Relaxed structures: In0.4375Al0.5625P/Zn0.4375Cd0.5625S on Ge(110)

Each layer is strained to the substrate's lattice, and an alloy is one quasirandom cell.

A superlattice of the two layers (Al18Cd18In14P32S32Zn14), relaxed in r2SCAN:
128
Lattice="7.9903 0 0 0 11.3 0 0 0 31.8967" pbc="T T T"
P 1.995 9.826 0.893
P 2.102 4.299 1.041
P 5.995 9.854 1.034
In 0.005 0.019 1.123
In 3.99 0.014 1.1
In 0 5.644 1.148
Al 3.98 5.674 1.138
P 5.875 4.282 1.181
P 7.884 1.535 3.15
Al 5.97 2.943 3.131
P 3.984 6.982 3.116
In 2.018 8.57 3.078
P 4.095 1.5 3.154
In 2.012 2.942 3.163
P 0.004 7.075 3.213
In 5.965 8.552 3.177
P 1.999 10.2 5.032
Al 4.02 0.155 5.094
Al 7.955 0.167 5.092
P 5.99 4.322 5.082
Al 4.023 5.692 5.099
Al 7.956 5.695 5.109
P 1.994 4.443 5.208
P 5.979 10.091 5.211
P 3.993 1.622 6.946
P 7.88 7.16 6.948
P 7.99 1.645 6.953
Al 2.01 2.948 7.03
Al 5.978 2.94 7.019
P 4.109 7.076 7.026
In 2.017 8.544 6.97
Al 5.977 8.55 7.024
In 4.031 0.144 9.02
In 7.956 0.143 9.008
P 5.895 4.203 9.036
P 2.097 4.307 8.954
Al 4.029 5.679 8.975
In 7.961 5.692 9.019
P 5.993 9.862 8.966
P 1.999 9.975 9.034
P 3.997 6.934 10.988
P 7.888 1.559 11.109
Al 5.979 2.948 11.068
In 2.022 2.959 11.113
In 2.031 8.534 11.089
In 5.972 8.523 11.113
P 4.111 1.517 11.152
P 0.01 7.028 11.165
Al 7.966 0.176 13.023
P 5.996 4.309 13.028
Al 4.032 5.695 13
P 2.006 10.22 13.004
Al 4.036 0.173 13.088
Al 7.961 5.693 13.091
P 6.005 10.099 13.127
P 2.004 4.423 13.205
P 4.114 7.22 14.787
Al 6.016 2.848 14.92
In 1.974 8.542 14.889
P 0.005 1.51 14.965
P 4 1.549 15.013
Al 1.983 2.854 14.99
P 7.879 7.123 14.965
Al 6.017 8.59 14.953
Cd 3.973 5.663 16.735
Zn 0.023 0.016 16.784
Zn 3.971 0.024 16.809
S 6.103 4.213 16.774
Zn 0.006 5.677 16.794
S 1.883 4.152 16.91
S 5.994 9.911 16.867
S 1.997 9.949 17.012
S 0.003 7.087 18.696
Zn 6.012 8.407 18.717
S 0.102 1.293 18.759
S 3.87 1.319 18.772
Zn 1.969 2.69 18.775
Cd 5.992 2.687 18.806
S 3.989 7.183 18.771
Zn 1.975 8.417 18.82
S 1.99 4.023 20.688
S 5.996 9.657 20.671
S 5.985 4.168 20.841
Cd 3.94 5.649 20.78
Cd 0.041 5.652 20.792
Cd 0.035 11.132 20.806
Cd 3.937 11.111 20.807
S 1.97 9.53 20.88
S 3.993 1.165 22.949
Cd 1.98 2.702 22.861
Cd 6.006 2.699 22.9
S 3.877 7.062 22.871
Zn 1.976 8.392 22.935
Cd 6.018 8.412 22.886
S 7.987 1.136 22.96
S 0.122 6.971 22.96
S 1.873 4.158 24.935
S 6.113 4.288 24.86
Zn 0.035 5.622 24.868
Cd 3.954 5.592 24.919
S 1.999 9.781 24.854
S 5.992 9.906 24.946
Zn 0.038 11.125 24.885
Zn 3.959 11.135 24.865
S 0.126 1.243 26.743
S 3.87 1.294 26.693
Zn 1.972 2.675 26.744
S 0.005 7.114 26.677
Cd 6.013 2.66 26.808
Zn 1.982 8.41 26.785
Zn 6.018 8.417 26.751
S 4.001 7.196 26.864
S 2.006 4.03 28.639
Cd 0.049 5.622 28.728
S 6.008 9.648 28.713
S 5.995 4.161 28.838
Cd 0.061 11.117 28.845
Cd 3.951 11.106 28.755
Cd 3.954 5.626 28.855
S 2.003 9.5 28.863
S 4.006 1.276 30.814
S 7.986 1.333 30.866
Cd 2.025 2.865 30.896
S 0.122 6.98 30.885
Cd 5.996 8.402 30.914
Cd 5.97 2.876 31.018
Zn 2.008 8.387 30.955
S 3.895 6.919 31.081
